Relaxed point defects in LiNi5Co2 (P4/mmm)

Each is one defect in a periodic cell, named by the atoms that it adds and removes. Nearby atoms may have rearranged, and its site needn't be the most stable one. Unless it was free, the lattice is the bulk crystal's, which may come from another functional.

One Li vacancy (Co16Li7Ni40, net moment 56.6 μB), relaxed in r2SCAN:
63
Lattice="0 6.9809 -6.9564 6.9809 0 -6.9564 0 -6.9809 -6.9564" pbc="T T T"
Ni 5.258 0 -19.134
Co 5.237 -1.744 -17.392
Co 5.237 1.744 -17.392
Ni 5.236 0 -15.67
Ni 5.236 -1.745 -13.913
Li 3.498 0 -13.913
Ni 5.236 1.745 -13.913
Ni 3.493 -5.238 -12.16
Ni 1.743 -3.488 -12.16
Ni 5.238 -3.493 -12.16
Ni 0 -1.723 -12.177
Ni 3.488 -1.743 -12.16
Ni 1.723 0 -12.177
Ni 5.236 0 -12.156
Ni 0 1.723 -12.177
Ni 3.488 1.743 -12.16
Ni 1.743 3.488 -12.16
Ni 5.238 3.493 -12.16
Ni 3.493 5.238 -12.16
Co 3.49 -3.49 -10.435
Co 1.744 -1.744 -10.435
Co 5.237 -1.744 -10.434
Co 0 0 -10.434
Co 3.49 0 -10.435
Co 1.744 1.744 -10.435
Co 5.237 1.744 -10.434
Co 3.49 3.49 -10.435
Ni 3.488 -5.238 -8.709
Ni 1.743 -3.493 -8.709
Ni 5.238 -3.488 -8.709
Ni 0 -1.745 -8.713
Ni 3.493 -1.743 -8.709
Ni 1.745 0 -8.713
Ni 5.258 0 -8.692
Ni 0 1.745 -8.713
Ni 3.493 1.743 -8.709
Ni 1.743 3.493 -8.709
Ni 5.238 3.488 -8.709
Ni 3.488 5.238 -8.709
Ni 1.709 -5.272 -6.956
Li 0 -3.483 -6.956
Li 3.49 -3.49 -6.956
Ni 1.745 -1.745 -6.956
Ni 5.272 -1.709 -6.956
Li 0 0 -6.956
Li 3.483 0 -6.956
Ni 1.745 1.745 -6.956
Ni 5.272 1.709 -6.956
Li 0 3.483 -6.956
Li 3.49 3.49 -6.956
Ni 1.709 5.272 -6.956
Ni 0 -1.745 -5.2
Ni 1.745 0 -5.2
Ni 0 1.745 -5.2
Co 0 -3.49 -3.478
Co 1.744 -1.744 -3.477
Co 0 0 -3.479
Co 3.49 0 -3.478
Co 1.744 1.744 -3.477
Co 0 3.49 -3.478
Ni 0 -1.723 -1.736
Ni 1.723 0 -1.736
Ni 0 1.723 -1.736

One Co vacancy (Co15Li8Ni40, net moment 54.6 μB), relaxed in r2SCAN:
63
Lattice="0 6.9809 -6.9564 6.9809 0 -6.9564 0 -6.9809 -6.9564" pbc="T T T"
Ni 5.236 0 -19.109
Co 5.243 1.745 -17.391
Ni 5.236 0 -15.673
Ni 5.236 -1.745 -13.913
Li 0.003 0.003 -13.91
Li 3.487 0.003 -13.91
Ni 1.745 1.745 -13.91
Ni 5.236 1.745 -13.913
Li 3.487 3.487 -13.91
Ni 3.491 -5.236 -12.151
Ni 1.745 -3.49 -12.151
Ni 5.236 -3.491 -12.153
Ni 0 -1.745 -12.153
Ni 3.49 -1.745 -12.153
Ni 5.236 0 -12.153
Ni 5.236 3.49 -12.153
Ni 3.49 5.236 -12.153
Ni 1.745 0.03 -12.131
Ni 0.03 1.745 -12.131
Ni 3.461 1.745 -12.131
Ni 1.745 3.461 -12.131
Co 3.489 -3.491 -10.435
Co 1.745 -1.738 -10.435
Co 5.236 -1.745 -10.435
Co 0.011 0.011 -10.435
Co 3.48 0.011 -10.435
Co 5.229 1.745 -10.435
Co 0.011 3.48 -10.435
Co 3.48 3.48 -10.435
Co 1.745 5.229 -10.435
Co 5.236 5.236 -10.435
Ni 3.491 -5.236 -8.718
Ni 1.745 -3.49 -8.718
Ni 5.236 -3.491 -8.717
Ni 0 -1.745 -8.717
Ni 3.49 -1.745 -8.717
Ni 1.745 0.03 -8.738
Ni 5.236 0 -8.717
Ni 0.03 1.745 -8.738
Ni 3.461 1.745 -8.738
Ni 1.745 3.461 -8.738
Ni 5.236 3.49 -8.717
Ni 3.49 5.236 -8.717
Li 0.003 -3.494 -6.954
Ni 1.745 -1.745 -6.956
Ni 5.236 -1.745 -6.956
Li 0.003 0.003 -6.959
Li 3.487 0.003 -6.959
Ni 1.745 1.745 -6.96
Ni 5.236 1.745 -6.956
Li 0.003 3.487 -6.959
Li 3.487 3.487 -6.959
Ni 1.745 5.236 -6.956
Ni 0 -1.745 -5.196
Ni 1.745 0 -5.195
Ni 0 1.745 -5.195
Co 0.001 0.001 -3.478
Co 3.489 0.001 -3.478
Co 1.745 1.745 -3.478
Co 0.001 3.489 -3.478
Ni 0 -1.745 -1.76
Ni 1.745 0 -1.762
Ni 0 1.745 -1.762
